Relaxed point defects in Zr8N5 (P-4m2)

Each is one defect in a periodic cell, named by the atoms that it adds and removes. Nearby atoms may have rearranged, and its site needn't be the most stable one. Unless it was free, the lattice is the bulk crystal's, which may come from another functional.

Cu in place of one Zr atom (CuN25Zr39), relaxed in r2SCAN:
65
Lattice="4.564 -9.1279 0 9.1279 4.564 0 -4.564 -9.1279 9.3422" pbc="T T T"
N 6.829 -6.871 0.015
N 4.561 -4.579 0.008
N 11.435 -2.312 0.012
N 2.259 -2.248 0.013
N 9.14 0.024 0.017
N 6.873 2.309 0.018
Zr 4.563 -6.878 0.144
Zr 9.135 -6.847 0.116
Zr 4.554 -2.277 0.124
Zr 9.147 -2.287 0.127
Zr 9.133 2.325 0.151
Zr 9.135 -4.575 2.236
Zr 4.566 0.011 2.237
N 4.57 -6.854 2.29
N 9.134 -6.847 2.296
Zr 4.544 -4.541 2.272
N 0.002 -2.269 2.287
N 4.556 -2.263 2.303
N 9.142 -2.3 2.301
Zr 9.154 -0.019 2.275
Zr 2.318 -6.926 2.386
Zr 6.82 -6.899 2.381
Zr 11.445 -6.788 2.384
Zr 6.849 -2.277 2.386
Zr 2.254 -2.193 2.388
Cu 4.567 -9.116 2.921
Zr 4.568 -11.38 4.507
Zr 0.013 -6.865 4.525
Zr 4.568 -6.86 4.51
Zr 9.136 -6.846 4.526
Zr 4.555 -2.262 4.53
N 2.302 -6.87 4.649
N 6.84 -6.863 4.649
N 2.301 -11.394 4.66
N 6.827 -11.38 4.652
N 6.85 -2.275 4.655
Zr 2.307 -13.683 4.79
Zr 2.286 -9.136 4.82
Zr 6.852 -9.116 4.822
Zr 2.26 -4.562 4.76
Zr 6.856 -4.568 4.776
Zr 6.829 -11.408 6.932
Zr -2.279 -6.845 6.925
Zr 2.297 -6.843 6.928
Zr 6.841 -6.839 6.935
N 2.287 -13.695 7.031
Zr 2.301 -11.413 6.955
N -2.28 -9.125 7.025
N 2.296 -9.126 7.041
N 6.848 -9.124 7.047
N 2.278 -4.562 7.02
Zr 4.56 -4.552 6.99
Zr 0.004 -13.696 7.089
Zr 4.565 -13.708 7.08
Zr 0.008 -9.133 7.08
Zr 4.573 -9.113 7.111
Zr 2.268 -13.695 9.215
Zr 6.889 -13.694 9.187
Zr -2.317 -9.12 9.187
Zr 2.3 -9.124 9.22
Zr 6.853 -9.124 9.239
N 4.568 -4.558 9.197
N 4.559 -13.696 9.338
N 2.289 -11.412 9.34
N 0.01 -9.124 9.338

Cu in place of one N atom (CuN24Zr40), relaxed in r2SCAN:
65
Lattice="4.564 -9.1279 0 9.1279 4.564 0 -4.564 -9.1279 9.3422" pbc="T T T"
N 11.349 -2.289 0.025
N 4.576 -0.002 -0.001
N 9.127 0.001 0.002
N 6.909 2.285 0.024
N 9.121 4.55 0.01
Zr 4.56 -2.281 0.116
Zr 9.126 -2.28 0.118
Zr 9.133 2.28 0.135
Zr 4.397 -6.857 0.159
Zr 9.294 -6.837 0.156
Zr 4.642 -4.578 2.24
Zr 9.054 -4.57 2.241
Zr 4.482 0.01 2.243
Zr 4.638 -9.121 2.256
N 4.546 -6.85 2.344
N 9.151 -6.844 2.338
N 0.002 -2.283 2.311
N 4.563 -2.285 2.292
N 9.125 -2.284 2.293
Zr 9.131 -0.001 2.261
Zr 2.272 -6.858 2.426
Zr 11.424 -6.823 2.427
Zr 2.283 -2.334 2.401
Zr 6.84 -2.233 2.374
Zr 6.848 -6.852 2.575
Zr 4.564 -11.405 4.54
Zr 0.011 -6.84 4.519
Zr 4.548 -2.29 4.516
Zr 4.56 -6.85 4.573
Zr 9.138 -6.844 4.564
N 6.84 -2.272 4.584
N 2.277 -11.403 4.671
N 2.292 -6.846 4.674
N 2.277 -2.298 4.673
Zr 2.282 -13.676 4.768
Zr 6.855 -9.152 4.821
Zr 2.276 -9.12 4.812
N 6.851 -6.848 4.753
Zr 2.283 -4.57 4.808
Zr 6.842 -4.559 4.79
Zr -2.283 -6.839 6.762
Zr 2.274 -11.389 6.917
Zr 6.8 -11.422 6.941
Zr 6.859 -6.863 6.945
Zr 2.326 -6.841 6.94
N 2.281 -13.666 6.995
N 2.278 -9.123 7.033
N 6.851 -9.135 7.047
N 2.284 -4.566 7.037
N 6.844 -4.583 7.016
Zr 0.009 -13.775 7.099
Zr 4.553 -13.77 7.09
Zr 4.567 -9.133 7.082
Zr -0.013 -9.046 7.099
Zr 4.576 -4.483 7.104
Zr 6.846 -13.693 9.217
Zr 2.275 -13.522 9.181
Zr -2.276 -9.291 9.199
Zr 2.283 -9.121 9.208
Zr 6.844 -9.138 9.221
Cu 2.281 -15.968 9.336
N -0.012 -13.686 9.338
N 4.57 -13.679 9.339
N -2.28 -11.472 9.333
N 2.278 -11.347 9.307

Cd in place of one Zr atom (CdN25Zr39), relaxed in r2SCAN:
65
Lattice="4.564 -9.1279 0 9.1279 4.564 0 -4.564 -9.1279 9.3422" pbc="T T T"
N 6.827 -6.859 0.02
N 4.561 -4.564 0.003
N 9.131 -4.572 0
N 2.253 -2.259 0.015
N 11.435 -2.305 0.016
N 4.559 0.005 0
N 9.132 0.003 0.009
N 6.868 2.294 0.023
Zr 4.561 -6.845 0.126
Zr 9.131 -6.847 0.114
Zr 4.548 -2.272 0.115
Zr 9.144 -2.295 0.115
Zr 9.128 2.287 0.129
Zr 9.157 -4.576 2.237
Zr 4.536 0.009 2.236
N 9.13 -6.848 2.298
N 4.566 -6.739 2.288
Zr 4.554 -4.508 2.261
N 0 -2.389 2.282
N 9.133 -2.318 2.301
N 4.559 -2.247 2.303
Zr 9.135 -0.056 2.263
Zr 2.3 -6.869 2.386
Zr 11.425 -6.859 2.384
Zr 6.834 -6.832 2.381
Zr 2.264 -2.255 2.388
Zr 6.846 -2.28 2.388
Cd 4.565 -9.125 2.656
Zr 4.563 -11.449 4.527
Zr 0.014 -6.869 4.535
Zr 4.566 -6.796 4.527
Zr 9.129 -6.847 4.532
Zr 4.549 -2.264 4.538
N 2.293 -11.407 4.657
N 6.82 -11.39 4.654
N 2.303 -6.868 4.653
N 6.835 -6.853 4.651
N 6.846 -2.278 4.661
Zr 2.292 -13.699 4.8
Zr 2.288 -9.14 4.822
Zr 6.843 -9.117 4.823
Zr 2.265 -4.565 4.785
Zr 6.856 -4.555 4.794
Zr 6.838 -11.412 6.939
Zr -2.288 -6.845 6.94
Zr 2.299 -6.847 6.938
Zr 6.832 -6.837 6.938
N 2.283 -13.697 7.031
Zr 2.29 -11.417 6.95
N -2.284 -9.123 7.035
N 2.288 -9.131 7.032
N 6.842 -9.124 7.035
N 2.278 -4.566 7.034
Zr 4.559 -4.554 7.02
Zr -0.001 -13.691 7.081
Zr 4.567 -13.708 7.084
Zr -0.002 -9.128 7.084
Zr 4.566 -9.128 7.098
Zr 2.272 -13.686 9.209
Zr 6.894 -13.697 9.202
Zr -2.328 -9.121 9.201
Zr 2.288 -9.137 9.21
Zr 6.848 -9.126 9.22
N 2.284 -11.414 9.34
N 4.564 -4.562 9.278

Cd in place of one N atom (CdN24Zr40), relaxed in r2SCAN:
65
Lattice="4.564 -9.1279 0 9.1279 4.564 0 -4.564 -9.1279 9.3422" pbc="T T T"
N 11.308 -2.295 0.028
N 0.003 -0.015 0.018
N 4.583 0.006 -0.001
N 9.13 0.003 0.003
N 6.959 2.295 0.027
Zr 4.563 -2.28 0.117
Zr 9.127 -2.266 0.119
Zr 9.141 2.27 0.142
Zr 4.287 -6.861 0.175
Zr 4.848 2.298 0.171
Zr 4.679 -4.583 2.232
Zr 9.028 -4.569 2.233
Zr 4.456 0.016 2.238
Zr 4.669 -9.118 2.257
N 0.011 -2.281 2.32
N 4.568 -2.283 2.292
N 9.122 -2.28 2.292
Zr 9.133 0.001 2.265
Zr 2.263 -6.86 2.441
N 4.545 -6.85 2.361
N 9.161 -6.841 2.353
Zr 11.441 -6.808 2.441
Zr 2.289 -2.365 2.408
Zr 6.84 -2.204 2.365
Zr 6.853 -6.855 2.661
Zr 4.57 -11.4 4.543
Zr 0.019 -6.838 4.512
Zr 4.542 -2.295 4.506
N 6.841 -2.263 4.544
Zr 4.559 -6.85 4.585
Zr 9.149 -6.838 4.575
N 2.282 -11.395 4.671
N 2.299 -6.842 4.679
N 2.278 -2.305 4.675
Zr 2.284 -13.662 4.757
Zr 6.867 -9.164 4.832
Zr 2.277 -9.112 4.814
N 6.859 -6.849 4.79
Zr 2.286 -4.571 4.812
Zr 6.843 -4.557 4.793
Zr -2.284 -6.832 6.675
Zr 2.274 -11.37 6.903
Zr 6.779 -11.426 6.938
Zr 6.868 -6.877 6.949
Zr 2.355 -6.836 6.937
N 2.284 -13.655 6.979
N 2.282 -9.112 7.027
N 6.855 -9.141 7.049
N 2.289 -4.565 7.035
N 6.848 -4.587 7.015
Zr 0.016 -13.799 7.107
Zr 4.552 -13.798 7.095
Zr 4.572 -9.132 7.08
Zr -0.014 -9.012 7.109
Zr 4.584 -4.452 7.117
Zr 6.849 -13.691 9.216
Zr 2.276 -13.403 9.165
Zr -2.268 -9.402 9.198
Zr 2.298 -9.112 9.203
Zr 6.837 -9.142 9.222
Cd 2.285 -15.964 9.334
N -0.01 -13.692 9.338
N 4.568 -13.674 9.338
N -2.269 -11.516 9.339
N 2.274 -11.297 9.299

Ru in place of one Zr atom (N25RuZr39), relaxed in r2SCAN:
65
Lattice="4.564 -9.1279 0 9.1279 4.564 0 -4.564 -9.1279 9.3422" pbc="T T T"
N 6.832 -6.87 0.017
N 4.562 -4.596 0.023
N 9.106 -4.563 0.001
N 2.27 -2.258 0.023
N 6.855 -2.282 0.006
N 11.424 -2.3 0.02
N 4.591 -0.002 0
N 9.138 0.041 0.038
N 6.871 2.306 0.018
Zr 9.134 -6.847 0.133
Zr 4.565 -2.288 0.138
Zr 9.137 -2.275 0.142
Zr 4.562 -6.883 0.155
Zr 9.134 2.333 0.165
Ru 4.564 -9.12 2.128
Zr 9.094 -4.571 2.245
Zr 4.608 0.004 2.246
N 4.569 -6.933 2.323
N 9.132 -6.847 2.318
Zr 4.547 -4.572 2.291
N 4.561 -2.284 2.321
N 9.139 -2.279 2.315
N 0.004 -2.182 2.327
Zr 9.154 0.012 2.3
Zr 2.301 -6.951 2.38
Zr 6.834 -6.954 2.377
Zr 11.428 -6.739 2.38
Zr 6.85 -2.282 2.4
Zr 2.274 -2.168 2.386
Zr 4.567 -11.329 4.504
Zr 0.012 -6.873 4.533
Zr 4.566 -6.905 4.512
Zr 9.136 -6.848 4.54
Zr 4.558 -2.265 4.549
N 2.305 -6.865 4.647
N 6.834 -6.867 4.648
N 2.306 -11.387 4.655
N 6.828 -11.38 4.652
N 6.848 -2.281 4.671
Zr 2.326 -13.678 4.792
Zr 2.297 -9.129 4.818
Zr 6.838 -9.118 4.825
Zr 2.266 -4.558 4.758
Zr 6.832 -4.579 4.786
Zr 6.81 -11.405 6.942
Zr -2.265 -6.85 6.937
Zr 2.286 -6.84 6.937
Zr 6.851 -6.843 6.948
N 2.291 -13.694 7.038
Zr 2.307 -11.409 6.957
N 2.292 -9.122 7.048
N 2.285 -4.56 7.042
Zr 4.558 -4.545 7.04
Zr 0.008 -13.702 7.092
Zr 4.57 -13.708 7.09
N -2.289 -9.128 7.054
Zr 0.002 -9.141 7.087
Zr 4.572 -9.098 7.116
N 6.851 -9.124 7.055
Zr 2.267 -13.697 9.223
Zr 6.847 -13.689 9.246
Zr -2.277 -9.126 9.248
Zr 2.301 -9.123 9.227
Zr 6.854 -9.123 9.244
N 4.566 -4.561 9.267

Ru in place of one N atom (N24RuZr40), relaxed in r2SCAN:
65
Lattice="4.564 -9.1279 0 9.1279 4.564 0 -4.564 -9.1279 9.3422" pbc="T T T"
N 4.571 -4.551 0.004
N 9.132 -4.548 0.003
N 11.42 -2.297 0
N -0.002 -0.01 0.007
N 4.583 0.003 0.008
N 6.845 2.282 0.007
Zr 4.552 -6.845 0.087
Zr 9.147 -6.837 0.082
N 2.299 -2.293 0.076
Zr 9.121 -2.276 0.117
Zr 9.126 2.276 0.138
Zr 4.588 -2.273 0.151
Zr 6.851 -6.821 2.132
Zr 9.132 0 2.24
Zr 4.673 -9.103 2.267
N 4.508 -6.849 2.267
N 9.191 -6.828 2.266
Zr 4.63 -4.596 2.265
Zr 9.06 -4.575 2.252
N 0.021 -2.28 2.317
N 4.571 -2.276 2.32
N 9.112 -2.279 2.294
Zr 4.475 0.044 2.277
Zr 2.241 -6.872 2.359
Zr 11.457 -6.817 2.365
Zr 2.301 -2.356 2.4
Zr 6.837 -2.213 2.391
Zr 4.609 -11.444 4.536
Zr 4.369 -6.853 4.537
Zr -0.043 -6.816 4.519
Zr 9.321 -6.816 4.535
Zr 4.574 -2.291 4.531
N 2.403 -11.372 4.641
N 2.167 -6.879 4.644
Ru 6.844 -6.863 4.668
N 2.321 -2.408 4.71
N 6.815 -2.162 4.69
Zr 2.312 -13.64 4.811
Zr 6.871 -9.339 4.814
Zr 2.284 -9.124 4.824
Zr 2.25 -4.611 4.826
Zr 6.836 -4.38 4.798
Zr 2.346 -11.386 6.949
N 2.281 -13.664 7.027
Zr 6.875 -11.462 6.99
N 2.287 -9.122 7.045
Zr 2.217 -6.858 6.957
Zr -2.299 -6.8 6.973
Zr 4.563 -13.687 7.104
Zr -0.016 -13.61 7.082
Zr -0.031 -9.187 7.075
N 6.861 -9.186 7.081
N -2.285 -9.077 7.057
Zr 4.607 -9.054 7.075
Zr 4.592 -4.658 7.086
N 2.286 -4.586 7.051
Zr 6.859 -6.846 7.209
Zr 2.286 -13.652 9.207
Zr 6.848 -13.703 9.222
Zr -2.274 -9.125 9.25
Zr 2.288 -9.122 9.212
N 2.275 -15.959 9.265
N 2.282 -11.384 9.34
N 4.558 -9.131 9.329
Zr 6.846 -9.147 9.264

Nb in place of one Zr atom (N25NbZr39), relaxed in r2SCAN:
65
Lattice="4.564 -9.1279 0 9.1279 4.564 0 -4.564 -9.1279 9.3422" pbc="T T T"
N 6.843 -6.851 -0.001
N 4.563 -4.572 0.003
N 9.117 -4.564 -0.001
N 2.282 -2.28 0.002
N 11.409 -2.285 0.003
N 9.13 0.011 0.009
Zr 4.562 -6.861 0.138
Zr 9.128 -6.846 0.131
Zr 4.566 -2.284 0.131
Zr 9.126 -2.28 0.133
Zr 9.129 2.3 0.141
Nb 4.564 -9.128 2.201
N 4.563 -6.872 2.311
N 9.129 -6.846 2.309
Zr 4.555 -4.578 2.267
Zr 9.094 -4.566 2.261
N 0.002 -2.256 2.312
N 4.561 -2.289 2.309
N 9.133 -2.277 2.309
Zr 4.597 0.001 2.261
Zr 9.137 0.012 2.269
Zr 2.293 -6.892 2.383
Zr 6.833 -6.899 2.383
Zr 11.424 -6.791 2.382
Zr 6.846 -2.283 2.394
Zr 2.272 -2.235 2.384
Zr 4.565 -11.374 4.529
Zr 0.003 -6.856 4.536
Zr 4.563 -6.876 4.531
Zr 9.128 -6.845 4.535
Zr 4.561 -2.275 4.539
N 2.289 -11.404 4.664
N 6.839 -11.406 4.664
N 6.836 -6.852 4.665
N 2.288 -6.849 4.664
N 6.843 -2.284 4.673
Zr 2.294 -13.687 4.799
Zr 2.296 -9.128 4.799
Zr 6.832 -9.126 4.8
Zr 2.283 -4.563 4.794
Zr 6.836 -4.57 4.8
Zr 6.836 -11.408 6.95
Zr -2.278 -6.847 6.948
Zr 2.282 -6.846 6.948
N 2.284 -13.692 7.036
Zr 2.286 -11.408 6.95
N -2.287 -9.13 7.042
N 2.282 -9.126 7.036
N 6.847 -9.127 7.037
Zr 6.847 -6.848 6.952
N 2.282 -4.564 7.038
Zr 0 -13.695 7.082
Zr 4.566 -13.695 7.086
Zr -0.004 -9.132 7.084
Zr 4.565 -9.123 7.092
Zr 4.561 -4.561 7.092
Zr 2.278 -13.693 9.217
Zr 6.84 -13.691 9.234
Zr -2.275 -9.128 9.236
Zr 2.286 -9.127 9.218
Zr 6.848 -9.129 9.221
N 2.283 -11.41 9.341
N -4.563 -9.127 9.341
N 0.011 -9.128 9.341
N 2.285 -6.842 9.341

Nb in place of one N atom (N24NbZr40), relaxed in r2SCAN:
65
Lattice="4.564 -9.1279 0 9.1279 4.564 0 -4.564 -9.1279 9.3422" pbc="T T T"
Zr 4.485 -6.834 0.024
N 9.099 -4.569 0.032
N 2.271 -2.288 0.018
N 11.376 -2.299 0.007
N 6.831 -2.247 0.016
N 4.552 0.015 0.035
N 9.122 -0.006 0.026
Zr 9.116 -6.848 0.138
Zr 4.556 -2.247 0.139
N 6.823 2.273 0.05
Zr 9.111 -2.294 0.152
Zr 9.114 2.271 0.152
Zr 6.659 -6.785 1.972
Zr 4.671 -9.112 2.228
N 4.443 -6.83 2.229
Zr 4.6 -4.556 2.215
Zr 8.988 -4.619 2.308
N 0.008 -2.298 2.313
N 9.116 -2.316 2.331
N 4.559 -2.241 2.316
Zr 9.143 -0.027 2.259
Zr 2.249 -6.891 2.381
N 9.05 -6.823 2.413
Zr 11.439 -6.814 2.384
Zr 2.297 -2.37 2.385
Zr 6.827 -2.203 2.409
Zr 4.384 0.087 2.369
Nb 7.347 -7.046 4.292
Zr 4.646 -11.508 4.518
Zr -0.017 -6.866 4.549
Zr 4.52 -6.825 4.494
Zr 4.553 -2.276 4.531
N 2.519 -11.38 4.682
N 2.256 -6.876 4.666
N 2.342 -2.419 4.698
N 6.821 -2.201 4.674
Zr 2.335 -13.662 4.812
Zr 6.675 -9.372 4.823
Zr 9.573 -6.575 4.752
Zr 2.284 -4.633 4.828
Zr 6.788 -4.426 4.812
Zr 2.463 -9.082 4.868
N 2.28 -13.67 7.016
Zr -0.049 -13.529 7.006
Zr 6.836 -11.475 6.995
Zr 2.455 -11.381 7
N -2.295 -9.087 7.036
Zr 2.277 -6.854 6.984
Zr -2.326 -6.809 6.953
Zr 4.566 -13.753 7.12
N 6.835 -9.179 7.073
Zr -0.009 -9.134 7.096
N 2.32 -9.098 7.093
Zr 4.593 -9.092 7.147
Zr 6.793 -6.829 7.089
N 2.274 -4.597 7.061
Zr 4.555 -4.612 7.104
N 2.246 -15.946 9.188
Zr 6.821 -13.716 9.247
Zr 2.251 -13.628 9.182
Zr -2.295 -9.141 9.22
Zr 6.842 -9.129 9.247
N -0.017 -13.653 9.279
Zr 2.27 -9.119 9.259
N 4.54 -4.581 9.334

Mo in place of one Zr atom (MoN25Zr39), relaxed in r2SCAN:
65
Lattice="4.564 -9.1279 0 9.1279 4.564 0 -4.564 -9.1279 9.3422" pbc="T T T"
N 6.841 -6.858 0.004
N 4.564 -4.582 0.013
N 9.108 -4.562 0
N 2.282 -2.272 0.01
N 6.852 -2.28 0.002
N 11.414 -2.289 0.009
N 4.591 0.002 0
N 9.137 0.025 0.024
N 6.86 2.297 0.003
Zr 4.564 -6.873 0.148
Zr 9.132 -6.844 0.134
Zr 4.57 -2.285 0.137
Zr 9.13 -2.276 0.14
Zr 9.135 2.318 0.152
Mo 4.568 -9.125 2.142
N 4.567 -6.894 2.316
N 9.133 -6.846 2.315
Zr 4.552 -4.584 2.277
Zr 9.07 -4.567 2.257
N 4.562 -2.291 2.316
N 9.139 -2.272 2.314
N 0.007 -2.228 2.317
Zr 4.627 0.003 2.256
Zr 9.151 0.023 2.282
Zr 6.829 -6.954 2.376
Zr 2.303 -6.941 2.378
Zr 11.435 -6.734 2.376
Zr 6.85 -2.28 2.397
Zr 2.271 -2.183 2.382
Zr 4.569 -11.339 4.521
Zr 0.008 -6.86 4.534
Zr 4.566 -6.901 4.525
Zr 9.133 -6.844 4.535
Zr 4.563 -2.27 4.542
N 2.299 -11.394 4.659
N 6.838 -11.396 4.657
N 2.295 -6.852 4.656
N 6.834 -6.858 4.658
N 6.847 -2.283 4.675
Zr 2.31 -13.678 4.797
Zr 2.295 -9.125 4.809
Zr 6.838 -9.122 4.812
Zr 2.282 -4.56 4.78
Zr 6.832 -4.576 4.794
Zr 6.83 -11.405 6.948
Zr -2.269 -6.847 6.945
Zr 2.284 -6.842 6.946
N 2.29 -13.691 7.038
Zr 2.294 -11.406 6.955
N -2.287 -9.13 7.048
N 2.286 -9.122 7.044
N 6.852 -9.125 7.047
Zr 6.854 -6.847 6.954
N 2.286 -4.561 7.04
Zr 0.006 -13.696 7.087
Zr 4.571 -13.696 7.089
Zr -0.002 -9.134 7.089
Zr 4.57 -9.114 7.103
Zr 4.562 -4.555 7.085
Zr 2.275 -13.694 9.221
Zr 6.837 -13.688 9.247
Zr 2.296 -9.122 9.223
Zr 6.854 -9.126 9.232
Zr -2.265 -9.128 9.25
N 4.568 -4.56 9.322

Mo in place of one N atom (MoN24Zr40), relaxed in r2SCAN:
65
Lattice="4.564 -9.1279 0 9.1279 4.564 0 -4.564 -9.1279 9.3422" pbc="T T T"
N 4.577 -9.128 0.04
N 11.424 -2.288 0.004
N 6.834 -2.242 0.004
N 4.569 0.021 0.038
N 6.853 2.282 0.024
Zr 4.554 -6.84 0.086
Zr 9.148 -6.834 0.09
N 2.288 -2.292 0.055
Zr 9.121 -2.273 0.116
Zr 4.563 -2.246 0.151
Zr 9.138 2.29 0.16
Zr 6.848 -6.617 2.069
N 4.502 -6.807 2.25
Zr 4.569 -4.566 2.226
Zr 9.139 -4.547 2.218
Zr 9.105 -0.014 2.244
Zr 4.816 -9.052 2.323
N 9.209 -6.792 2.252
N 0.022 -2.264 2.332
N 9.107 -2.279 2.303
N 4.563 -2.243 2.328
Zr 4.333 0.093 2.339
Zr 2.249 -6.877 2.36
Zr 11.468 -6.822 2.37
Zr 2.295 -2.394 2.398
Zr 6.826 -2.245 2.389
Zr 4.607 -11.501 4.542
Mo 6.875 -7.088 4.505
Zr -0.048 -6.859 4.524
Zr 4.377 -6.782 4.535
Zr 9.354 -6.725 4.534
Zr 4.577 -2.35 4.536
N 2.412 -11.383 4.647
N 2.174 -6.894 4.655
N 2.322 -2.457 4.705
N 6.812 -2.209 4.663
Zr 2.301 -13.659 4.797
Zr 2.336 -9.116 4.837
Zr 2.231 -4.639 4.841
Zr 6.832 -4.461 4.836
Zr 6.84 -9.458 4.912
Zr 2.359 -11.38 6.95
N 2.273 -13.671 7.001
Zr 6.868 -11.497 7.028
Zr 2.229 -6.86 6.977
Zr -2.305 -6.814 6.953
Zr 4.56 -13.7 7.101
Zr -0.025 -13.585 7.051
Zr -0.023 -9.19 7.079
N 6.854 -9.192 7.13
N -2.285 -9.075 7.069
N 2.295 -9.118 7.057
Zr 4.601 -9.054 7.089
Zr 6.842 -6.831 7.141
Zr 4.585 -4.655 7.102
N 2.282 -4.604 7.061
N 2.276 -15.925 9.221
Zr 6.862 -13.703 9.233
Zr 2.279 -13.613 9.168
Zr 2.281 -9.118 9.226
N -0.005 -13.662 9.308
N 4.579 -13.675 9.327
Zr -2.274 -9.114 9.255
N 4.556 -9.124 9.335
Zr 6.843 -9.132 9.269

La in place of one Zr atom (LaN25Zr39), relaxed in r2SCAN:
65
Lattice="4.564 -9.1279 0 9.1279 4.564 0 -4.564 -9.1279 9.3422" pbc="T T T"
N 2.285 -2.269 0.027
N 11.387 -2.281 -0.001
N 9.127 0.002 0.01
Zr 9.181 -6.851 0.09
Zr 4.512 -6.841 0.09
Zr 4.569 -2.282 0.127
Zr 9.118 -2.291 0.121
Zr 9.13 2.294 0.129
Zr 4.529 -9.106 2.259
N 9.308 -6.853 2.299
N 4.385 -6.84 2.299
Zr 4.504 -4.572 2.261
Zr 9.161 -4.588 2.253
N 0.043 -2.269 2.31
N 4.565 -2.283 2.306
N 9.086 -2.297 2.303
Zr 4.627 0.008 2.26
Zr 9.126 -0.001 2.265
Zr 2.209 -6.841 2.396
La 6.847 -6.847 2.373
Zr 11.482 -6.847 2.399
Zr 6.839 -2.354 2.387
Zr 2.29 -2.208 2.396
Zr 4.583 -11.385 4.546
Zr -0.016 -6.871 4.54
Zr 4.563 -2.279 4.538
Zr 9.171 -6.851 4.575
Zr 4.52 -6.84 4.575
N 6.838 -2.3 4.646
N 2.308 -11.411 4.669
N 6.852 -11.391 4.674
N 2.254 -6.845 4.668
Zr 2.311 -13.702 4.79
Zr 2.286 -9.128 4.816
Zr 6.849 -9.103 4.848
N 6.843 -6.848 4.828
Zr 6.838 -4.592 4.834
Zr 2.257 -4.548 4.799
Zr 2.304 -11.413 6.948
Zr -2.282 -6.847 6.92
Zr 2.274 -6.846 6.946
N 2.284 -13.693 7.015
Zr 6.838 -11.406 6.952
N -2.283 -9.129 7.038
N 2.286 -9.129 7.043
Zr 6.841 -6.845 7.017
N 2.276 -4.563 7.029
Zr -0.001 -13.689 7.081
Zr 4.568 -13.696 7.069
Zr 0.014 -9.141 7.085
Zr 4.559 -9.123 7.095
N 6.844 -9.126 7.058
Zr 4.548 -4.561 7.077
N 2.282 -15.973 9.192
Zr 2.283 -13.703 9.178
Zr 6.844 -13.693 9.205
Zr -2.28 -9.112 9.194
Zr 2.295 -9.139 9.219
Zr 6.834 -9.122 9.23
N -0.009 -13.689 9.34
N 4.566 -13.699 9.326
N 9.124 -13.681 9.334
N 2.28 -11.427 9.333
N 0.014 -9.131 9.341
N 2.303 -6.849 9.338

La in place of one N atom (LaN24Zr40), relaxed in r2SCAN:
65
Lattice="4.564 -9.1279 0 9.1279 4.564 0 -4.564 -9.1279 9.3422" pbc="T T T"
Zr 4.57 -6.839 0.089
Zr 9.127 -6.833 0.089
Zr 4.575 -2.27 0.085
Zr 9.103 -2.289 0.081
Zr 4.571 -9.267 2.165
Zr 9.13 -4.558 2.213
Zr 4.566 -4.442 2.173
N 0.011 -2.347 2.225
Zr 4.556 0.024 2.226
Zr 9.125 -0.014 2.21
Zr 2.138 -6.852 2.262
Zr 11.431 -6.868 2.348
Zr 6.993 -6.815 2.266
N 9.19 -6.83 2.279
N 9.069 -2.289 2.273
N 4.55 -2.22 2.266
Zr 2.277 -2.29 2.353
Zr 6.828 -2.263 2.365
La 4.56 -6.859 3.215
Zr 4.571 -11.481 4.486
Zr 0.003 -6.862 4.501
Zr 9.125 -6.824 4.502
Zr 4.556 -2.216 4.495
N 2.274 -11.412 4.628
N 2.279 -2.285 4.628
N 6.854 -2.28 4.635
N 2.393 -6.852 4.717
N 6.73 -6.841 4.717
Zr 2.286 -13.689 4.761
Zr 2.355 -9.119 4.787
Zr 6.778 -9.103 4.775
Zr 2.35 -4.592 4.778
Zr 6.776 -4.58 4.791
Zr 4.561 -6.854 5.781
Zr 2.244 -11.424 6.896
Zr 6.853 -11.412 6.893
Zr -2.247 -6.828 6.904
Zr 0.004 -13.739 7.033
N 2.281 -13.69 7.007
Zr 4.559 -13.649 7.04
N 2.251 -9.175 7.029
N 6.876 -9.17 7.035
N -2.249 -9.077 7.042
Zr -0.001 -9.13 7.05
Zr 2.091 -6.845 7.049
Zr 7.035 -6.843 7.045
N 2.251 -4.524 7.037
Zr 4.563 -9.241 7.1
Zr 4.569 -4.454 7.098
Zr 2.276 -13.685 9.189
Zr 6.838 -13.674 9.204
Zr -2.269 -9.113 9.21
Zr 2.266 -9.142 9.191
Zr 6.864 -9.148 9.201
N 2.301 -15.962 9.263
N 0.01 -13.69 9.268
N 4.555 -13.677 9.302
N -2.276 -11.416 9.309
N 2.268 -11.408 9.295
N 6.83 -11.412 9.27
N 0.005 -9.119 9.321
N 4.557 -9.135 9.317
N 2.287 -6.853 9.313
Zr 4.569 -6.863 9.313
N 4.568 -4.577 9.283
